Relaxed structures from a DFT study of Zn on Ti's site in SrTiO3 (I4/mcm)

They can include metastable forms, forms that only their symmetry keeps from distorting, and reference structures, such as a clean host or a free molecule. Many lattices were held, and may come from another functional. Learned potentials proposed many of the starting structures, and made any amorphous part.

A supercell with the defect (78 O, 26 Sr, 25 Ti and 1 Zn atoms, charge -2), relaxed in r2SCAN:
130
Lattice="11.0356 -5.5178 0 8.2767 8.2767 3.913 -2.7588 2.759 11.7386" pbc="T T T"
Zn -0.001 0 0.001
Sr 11.044 -2.786 1.942
Sr 2.733 -0.003 1.939
O 8.277 -2.713 1.959
O 5.465 -0.022 1.965
Sr 8.278 -0.007 1.962
O 11 -0.024 1.956
O 2.795 2.811 1.97
Sr 5.522 2.766 1.957
O 9.536 -4.245 3.934
Ti 8.277 -2.757 3.932
O 9.755 -1.49 3.938
O 6.98 -1.275 3.917
O 12.506 -1.281 3.916
Ti 5.516 0.013 3.912
Ti 11.031 0.01 3.91
O 9.526 1.247 3.923
O 15.027 1.235 3.921
O 4.008 1.259 3.915
O 1.268 1.48 3.903
O 6.778 1.475 3.88
O 12.289 1.483 3.868
Ti 2.776 2.779 3.908
Ti 8.283 2.775 3.906
Ti 13.787 2.777 3.907
O 15.276 4.023 3.95
O 7 4.224 3.924
O 12.54 4.225 3.925
Ti 11.006 5.547 3.898
Ti 5.527 5.563 3.906
O 9.579 6.697 3.921
O 6.706 6.962 3.879
O 4.235 -1.493 3.965
O 4.23 3.999 3.98
O 9.778 3.983 3.965
O 8.236 -2.776 5.844
Sr 8.273 5.556 5.849
Sr 11.031 -2.756 5.864
Sr 2.756 0.009 5.865
O 5.524 0.044 5.87
Sr 8.264 -0.002 5.873
O 11.068 0.032 5.863
Sr 13.794 0.004 5.866
O 2.711 2.732 5.886
O 8.237 2.723 5.878
O 13.77 2.717 5.871
Sr 5.525 2.769 5.869
Sr 11.044 2.763 5.869
Sr 16.582 2.77 5.853
O 5.533 5.527 5.893
O 11.078 5.522 5.89
Sr 13.8 5.526 5.863
O 8.238 8.23 5.959
O 6.78 -1.465 7.802
O 9.558 -1.263 7.755
Ti 5.517 -0.001 7.831
Ti 11.029 -0.008 7.823
O 4.227 1.491 7.825
O 9.752 1.483 7.825
O 15.275 1.477 7.834
Ti 2.761 2.764 7.823
Ti 8.279 2.763 7.82
Ti 13.795 2.76 7.82
O 1.266 4.038 7.832
O 6.787 4.031 7.841
O 12.312 4.024 7.839
O 4.024 4.239 7.808
O 9.548 4.234 7.792
O 15.064 4.236 7.775
Ti 5.526 5.53 7.82
Ti 11.043 5.525 7.815
Ti 8.284 8.29 7.79
Ti 8.271 -2.769 7.864
O 1.476 1.28 7.889
O 6.99 1.281 7.873
O 12.517 1.278 7.853
O 6.985 6.779 7.908
O 9.761 6.981 7.858
O 8.306 -2.715 9.698
Sr 2.759 0 9.786
O 5.463 -0.007 9.773
Sr 8.283 -0.035 9.799
O 11.012 -0.007 9.771
Sr 11.031 2.75 9.778
Sr -0.03 2.755 9.795
O 2.773 2.799 9.792
Sr 5.514 2.758 9.779
O 8.303 2.791 9.787
O 13.826 2.784 9.778
Sr 2.757 5.519 9.78
O 5.472 5.482 9.801
Sr 8.292 5.521 9.777
O 11.015 5.47 9.793
Sr 13.802 5.512 9.784
Sr 5.521 8.281 9.786
O 8.307 8.29 9.815
O 6.966 -1.183 11.739
Ti 5.552 -0.019 11.749
Ti 11.024 -0.043 11.737
O 4.003 1.291 11.739
O 9.543 1.294 11.743
O 1.266 1.494 11.711
O 6.764 1.534 11.7
O 12.312 1.52 11.688
Ti 13.777 2.741 11.736
Ti 2.772 2.75 11.736
Ti 8.276 2.75 11.736
O 1.518 4.284 11.742
O 7.013 4.269 11.744
O 12.533 4.258 11.749
Ti 5.527 5.516 11.732
Ti 11.043 5.513 11.732
O 4.036 6.798 11.747
O 9.56 6.791 11.743
O 6.786 7.006 11.724
O 12.304 7.008 11.703
Ti 8.282 8.279 11.718
O 7.006 9.759 11.724
O 9.841 -1.441 11.785
O 4.253 4.032 11.799
O 9.761 4.042 11.785
O 15.273 4.038 11.758
O 13.751 2.708 13.695
Sr 11.033 2.758 13.688
O 5.541 5.541 13.709
Sr 8.281 5.53 13.686
O 11.072 5.537 13.699
Sr 13.824 5.527 13.709
O 8.263 8.224 13.702
Sr 5.51 8.31 13.706
